Relaxed structures from a DFT study of the reaction H* + H* → H2(g) (recombinative desorption) at facing atoms of two dimer rows (Ge-H and Ge-H) on H-covered Si(001)-2×1

They can include metastable forms and reference structures, such as a clean host or a free molecule. Learned potentials proposed many of the starting structures, and made any amorphous part.

A slab (Ge2H48Si110), relaxed in r2SCAN+rVV10 with the first 64 atoms held:
160
Lattice="15.3748 0 0 0 15.3748 0 0 0 22.5" pbc="T T F"
H 1.922 0.789 6
H 5.766 0.789 6
H 9.609 0.789 6
H 13.453 0.789 6
H 1.922 3.055 6
H 5.766 3.055 6
H 9.609 3.055 6
H 13.453 3.055 6
H 1.922 4.633 6
H 5.766 4.633 6
H 9.609 4.633 6
H 13.453 4.633 6
H 1.922 6.899 6
H 5.766 6.899 6
H 9.609 6.899 6
H 13.453 6.899 6
H 1.922 8.476 6
H 5.766 8.476 6
H 9.609 8.476 6
H 13.453 8.476 6
H 1.922 10.742 6
H 5.766 10.742 6
H 9.609 10.742 6
H 13.453 10.742 6
H 1.922 12.32 6
H 5.766 12.32 6
H 9.609 12.32 6
H 13.453 12.32 6
H 1.922 14.586 6
H 5.766 14.586 6
H 9.609 14.586 6
H 13.453 14.586 6
Si 1.922 1.922 6.968
Si 5.766 1.922 6.968
Si 9.609 1.922 6.968
Si 13.453 1.922 6.968
Si 1.922 5.766 6.968
Si 5.766 5.766 6.968
Si 9.609 5.766 6.968
Si 13.453 5.766 6.968
Si 1.922 9.609 6.968
Si 5.766 9.609 6.968
Si 9.609 9.609 6.968
Si 13.453 9.609 6.968
Si 1.922 13.453 6.968
Si 5.766 13.453 6.968
Si 9.609 13.453 6.968
Si 13.453 13.453 6.968
Si 0 1.922 8.327
Si 3.844 1.922 8.327
Si 7.687 1.922 8.327
Si 11.531 1.922 8.327
Si 0 5.766 8.327
Si 3.844 5.766 8.327
Si 7.687 5.766 8.327
Si 11.531 5.766 8.327
Si 0 9.609 8.327
Si 3.844 9.609 8.327
Si 7.687 9.609 8.327
Si 11.531 9.609 8.327
Si 0 13.453 8.327
Si 3.844 13.453 8.327
Si 7.687 13.453 8.327
Si 11.531 13.453 8.327
Si 3.876 0 9.683
Si 7.655 0 9.683
Si 11.565 0 9.683
Si 15.341 0 9.683
Si 3.875 3.843 9.684
Si 7.656 3.843 9.684
Si 11.564 3.843 9.683
Si 15.342 3.843 9.683
Si 3.877 7.687 9.685
Si 7.654 7.687 9.685
Si 11.563 7.687 9.686
Si 15.343 7.687 9.686
Si 3.875 11.531 9.684
Si 7.656 11.531 9.684
Si 11.564 11.532 9.683
Si 15.342 11.532 9.683
Si 1.921 0 10.957
Si 9.61 0 10.957
Si 1.92 3.844 10.958
Si 9.611 3.844 10.959
Si 1.924 7.687 10.962
Si 9.607 7.687 10.962
Si 1.92 11.531 10.959
Si 9.611 11.531 10.959
Si 5.766 0 11.124
Si 13.453 0 11.125
Si 5.766 3.841 11.123
Si 13.453 3.842 11.123
Si 5.765 7.687 11.129
Si 13.453 7.687 11.127
Si 5.766 11.533 11.123
Si 13.453 11.533 11.123
Si 1.921 1.921 12.273
Si 9.61 1.921 12.273
Si 1.922 5.764 12.277
Si 9.609 5.764 12.277
Si 1.922 9.611 12.277
Si 9.609 9.61 12.277
Si 1.921 13.454 12.273
Si 9.61 13.454 12.273
Si 5.765 1.92 12.526
Si 13.453 1.922 12.526
Si 5.766 5.76 12.527
Si 13.453 5.762 12.525
Si 5.765 9.614 12.527
Si 13.453 9.613 12.525
Si 5.765 13.454 12.526
Si 13.453 13.453 12.526
Si 0.109 1.921 13.766
Si 3.734 1.916 13.765
Si 7.797 1.916 13.765
Si 11.422 1.921 13.766
Si 3.737 5.743 13.765
Si 7.794 5.743 13.765
Si 0.106 5.762 13.768
Si 11.425 5.762 13.768
Si 0.106 9.613 13.768
Si 3.737 9.631 13.765
Si 7.794 9.631 13.765
Si 11.424 9.613 13.769
Si 0.109 13.453 13.767
Si 3.734 13.458 13.765
Si 7.797 13.458 13.765
Si 11.422 13.454 13.766
Si 0.717 0 14.986
Si 3.125 0 14.986
Si 8.406 0 14.986
Si 10.814 0 14.987
Si 0.718 3.841 14.988
Si 3.126 3.832 14.988
Si 8.405 3.832 14.989
Si 10.813 3.841 14.988
Si 0.683 7.687 14.992
Ge 3.129 7.687 15.022
Ge 8.402 7.687 15.023
Si 10.848 7.687 14.993
Si 0.718 11.534 14.989
Si 3.127 11.543 14.989
Si 8.404 11.543 14.988
Si 10.813 11.534 14.989
H 0.181 0 16.38
H 3.662 0.001 16.38
H 7.869 -0.001 16.38
H 11.35 0 16.38
H 0.181 3.839 16.382
H 3.664 3.834 16.381
H 7.868 3.834 16.382
H 11.35 3.84 16.382
H 0.138 7.687 16.382
H 11.393 7.687 16.382
H 0.182 11.535 16.382
H 3.665 11.541 16.381
H 7.867 11.541 16.381
H 11.349 11.536 16.382
H 3.681 7.687 16.456
H 7.85 7.687 16.456

A slab (Ge2H48Si110), relaxed in r2SCAN+rVV10 with the first 64 atoms held:
160
Lattice="15.3748 0 0 0 15.3748 0 0 0 22.5" pbc="T T F"
H 1.922 0.789 6
H 5.766 0.789 6
H 9.609 0.789 6
H 13.453 0.789 6
H 1.922 3.055 6
H 5.766 3.055 6
H 9.609 3.055 6
H 13.453 3.055 6
H 1.922 4.633 6
H 5.766 4.633 6
H 9.609 4.633 6
H 13.453 4.633 6
H 1.922 6.899 6
H 5.766 6.899 6
H 9.609 6.899 6
H 13.453 6.899 6
H 1.922 8.476 6
H 5.766 8.476 6
H 9.609 8.476 6
H 13.453 8.476 6
H 1.922 10.742 6
H 5.766 10.742 6
H 9.609 10.742 6
H 13.453 10.742 6
H 1.922 12.32 6
H 5.766 12.32 6
H 9.609 12.32 6
H 13.453 12.32 6
H 1.922 14.586 6
H 5.766 14.586 6
H 9.609 14.586 6
H 13.453 14.586 6
Si 1.922 1.922 6.968
Si 5.766 1.922 6.968
Si 9.609 1.922 6.968
Si 13.453 1.922 6.968
Si 1.922 5.766 6.968
Si 5.766 5.766 6.968
Si 9.609 5.766 6.968
Si 13.453 5.766 6.968
Si 1.922 9.609 6.968
Si 5.766 9.609 6.968
Si 9.609 9.609 6.968
Si 13.453 9.609 6.968
Si 1.922 13.453 6.968
Si 5.766 13.453 6.968
Si 9.609 13.453 6.968
Si 13.453 13.453 6.968
Si 0 1.922 8.327
Si 3.844 1.922 8.327
Si 7.687 1.922 8.327
Si 11.531 1.922 8.327
Si 0 5.766 8.327
Si 3.844 5.766 8.327
Si 7.687 5.766 8.327
Si 11.531 5.766 8.327
Si 0 9.609 8.327
Si 3.844 9.609 8.327
Si 7.687 9.609 8.327
Si 11.531 9.609 8.327
Si 0 13.453 8.327
Si 3.844 13.453 8.327
Si 7.687 13.453 8.327
Si 11.531 13.453 8.327
Si 3.876 0 9.683
Si 7.655 0 9.683
Si 11.565 0 9.683
Si 15.341 0 9.683
Si 3.874 3.844 9.684
Si 7.657 3.844 9.685
Si 11.563 3.843 9.682
Si 15.343 3.843 9.682
Si 3.877 7.687 9.686
Si 7.655 7.687 9.686
Si 11.561 7.687 9.687
Si 15.344 7.687 9.687
Si 3.874 11.531 9.685
Si 7.657 11.531 9.685
Si 11.563 11.532 9.682
Si 15.343 11.532 9.682
Si 1.921 0 10.955
Si 9.61 0 10.955
Si 1.921 3.844 10.961
Si 9.611 3.844 10.961
Si 1.925 7.687 10.965
Si 9.606 7.687 10.966
Si 1.921 11.531 10.961
Si 9.611 11.531 10.961
Si 5.766 0 11.123
Si 13.453 0 11.125
Si 5.766 3.839 11.122
Si 13.453 3.838 11.117
Si 5.766 7.687 11.128
Si 13.453 7.687 11.127
Si 5.766 11.536 11.122
Si 13.453 11.537 11.117
Si 1.921 1.92 12.272
Si 9.61 1.92 12.272
Si 1.919 5.768 12.284
Si 9.612 5.768 12.285
Si 1.919 9.607 12.284
Si 9.612 9.606 12.285
Si 1.921 13.455 12.272
Si 9.61 13.455 12.272
Si 5.766 1.919 12.526
Si 13.453 1.921 12.525
Si 5.766 5.761 12.523
Si 13.452 5.754 12.517
Si 5.766 9.614 12.523
Si 13.453 9.621 12.517
Si 5.766 13.456 12.526
Si 13.453 13.453 12.525
Si 0.109 1.92 13.766
Si 3.734 1.914 13.764
Si 7.797 1.914 13.764
Si 11.422 1.921 13.766
Si 3.745 5.738 13.766
Si 7.786 5.738 13.767
Si 0.097 5.756 13.767
Si 11.434 5.757 13.768
Si 0.097 9.618 13.767
Si 3.745 9.637 13.766
Si 7.786 9.636 13.767
Si 11.434 9.618 13.768
Si 0.109 13.454 13.766
Si 3.734 13.461 13.764
Si 7.797 13.46 13.764
Si 11.422 13.454 13.766
Si 0.716 0 14.986
Si 3.124 0 14.987
Si 8.407 0 14.987
Si 10.815 0 14.986
Si 0.718 3.839 14.989
Si 3.126 3.828 14.988
Si 8.405 3.828 14.988
Si 10.813 3.839 14.989
Si 0.652 7.687 14.986
Ge 3.103 7.687 14.999
Ge 8.427 7.687 15.001
Si 10.878 7.687 14.987
Si 0.718 11.536 14.989
Si 3.126 11.547 14.988
Si 8.405 11.547 14.988
Si 10.813 11.536 14.989
H 0.18 0 16.38
H 3.662 0 16.38
H 7.869 0 16.38
H 11.351 0 16.38
H 0.183 3.836 16.382
H 3.664 3.831 16.38
H 7.867 3.829 16.381
H 11.348 3.837 16.383
H 0.113 7.687 16.377
H 11.418 7.688 16.377
H 0.183 11.538 16.382
H 3.664 11.544 16.38
H 7.867 11.545 16.381
H 11.348 11.539 16.383
H 5.383 7.696 16.889
H 6.132 7.694 16.892

A slab (Ge2H46Si110), relaxed in r2SCAN+rVV10 with the first 64 atoms held:
158
Lattice="15.3748 0 0 0 15.3748 0 0 0 22.5" pbc="T T F"
H 1.922 0.789 6
H 5.766 0.789 6
H 9.609 0.789 6
H 13.453 0.789 6
H 1.922 3.055 6
H 5.766 3.055 6
H 9.609 3.055 6
H 13.453 3.055 6
H 1.922 4.633 6
H 5.766 4.633 6
H 9.609 4.633 6
H 13.453 4.633 6
H 1.922 6.899 6
H 5.766 6.899 6
H 9.609 6.899 6
H 13.453 6.899 6
H 1.922 8.476 6
H 5.766 8.476 6
H 9.609 8.476 6
H 13.453 8.476 6
H 1.922 10.742 6
H 5.766 10.742 6
H 9.609 10.742 6
H 13.453 10.742 6
H 1.922 12.32 6
H 5.766 12.32 6
H 9.609 12.32 6
H 13.453 12.32 6
H 1.922 14.586 6
H 5.766 14.586 6
H 9.609 14.586 6
H 13.453 14.586 6
Si 1.922 1.922 6.968
Si 5.766 1.922 6.968
Si 9.609 1.922 6.968
Si 13.453 1.922 6.968
Si 1.922 5.766 6.968
Si 5.766 5.766 6.968
Si 9.609 5.766 6.968
Si 13.453 5.766 6.968
Si 1.922 9.609 6.968
Si 5.766 9.609 6.968
Si 9.609 9.609 6.968
Si 13.453 9.609 6.968
Si 1.922 13.453 6.968
Si 5.766 13.453 6.968
Si 9.609 13.453 6.968
Si 13.453 13.453 6.968
Si 0 1.922 8.327
Si 3.844 1.922 8.327
Si 7.687 1.922 8.327
Si 11.531 1.922 8.327
Si 0 5.766 8.327
Si 3.844 5.766 8.327
Si 7.687 5.766 8.327
Si 11.531 5.766 8.327
Si 0 9.609 8.327
Si 3.844 9.609 8.327
Si 7.687 9.609 8.327
Si 11.531 9.609 8.327
Si 0 13.453 8.327
Si 3.844 13.453 8.327
Si 7.687 13.453 8.327
Si 11.531 13.453 8.327
Si 3.876 0 9.683
Si 7.655 0 9.683
Si 11.565 0 9.683
Si 15.341 0 9.683
Si 3.874 3.844 9.684
Si 7.657 3.844 9.684
Si 11.563 3.843 9.683
Si 15.342 3.843 9.683
Si 3.877 7.687 9.685
Si 7.655 7.687 9.685
Si 11.563 7.687 9.687
Si 15.345 7.687 9.687
Si 3.874 11.531 9.684
Si 7.657 11.531 9.684
Si 11.563 11.531 9.683
Si 15.342 11.531 9.682
Si 1.921 0 10.955
Si 9.611 0 10.954
Si 1.92 3.844 10.962
Si 9.61 3.843 10.961
Si 1.926 7.687 10.966
Si 9.607 7.687 10.964
Si 1.92 11.53 10.962
Si 9.61 11.532 10.961
Si 5.766 0 11.122
Si 13.453 0 11.125
Si 5.766 3.837 11.12
Si 13.453 3.839 11.12
Si 5.766 7.687 11.127
Si 13.454 7.687 11.129
Si 5.766 11.537 11.121
Si 13.453 11.536 11.12
Si 1.921 1.92 12.272
Si 9.611 1.919 12.272
Si 1.919 5.769 12.285
Si 9.613 5.769 12.283
Si 1.919 9.606 12.285
Si 9.614 9.606 12.283
Si 1.921 13.455 12.272
Si 9.611 13.456 12.272
Si 5.765 1.919 12.525
Si 13.453 1.921 12.526
Si 5.765 5.759 12.52
Si 13.454 5.756 12.521
Si 5.765 9.616 12.52
Si 13.454 9.618 12.521
Si 5.765 13.456 12.525
Si 13.453 13.453 12.526
Si 0.109 1.92 13.766
Si 3.734 1.914 13.764
Si 7.797 1.913 13.763
Si 11.423 1.92 13.766
Si 3.746 5.737 13.766
Si 7.785 5.735 13.763
Si 0.1 5.758 13.772
Si 11.432 5.758 13.77
Si 0.1 9.616 13.772
Si 3.746 9.638 13.766
Si 7.785 9.639 13.763
Si 11.432 9.617 13.77
Si 0.109 13.454 13.766
Si 3.734 13.461 13.764
Si 7.797 13.462 13.763
Si 11.423 13.455 13.766
Si 0.717 0 14.987
Si 3.124 0 14.987
Si 8.407 0 14.987
Si 10.815 0 14.987
Si 0.719 3.838 14.989
Si 3.127 3.827 14.988
Si 8.405 3.826 14.986
Si 10.813 3.838 14.989
Si 0.665 7.687 14.992
Ge 3.118 7.687 15.003
Ge 8.415 7.687 14.997
Si 10.869 7.687 14.99
Si 0.719 11.536 14.989
Si 3.127 11.548 14.988
Si 8.405 11.549 14.986
Si 10.813 11.536 14.989
H 0.18 0 16.38
H 3.662 0 16.38
H 7.869 -0.001 16.38
H 11.351 0 16.38
H 0.184 3.835 16.384
H 3.666 3.829 16.38
H 7.867 3.83 16.379
H 11.347 3.837 16.383
H 0.124 7.687 16.382
H 11.408 7.687 16.381
H 0.185 11.539 16.384
H 3.666 11.546 16.38
H 7.866 11.545 16.378
H 11.347 11.539 16.383
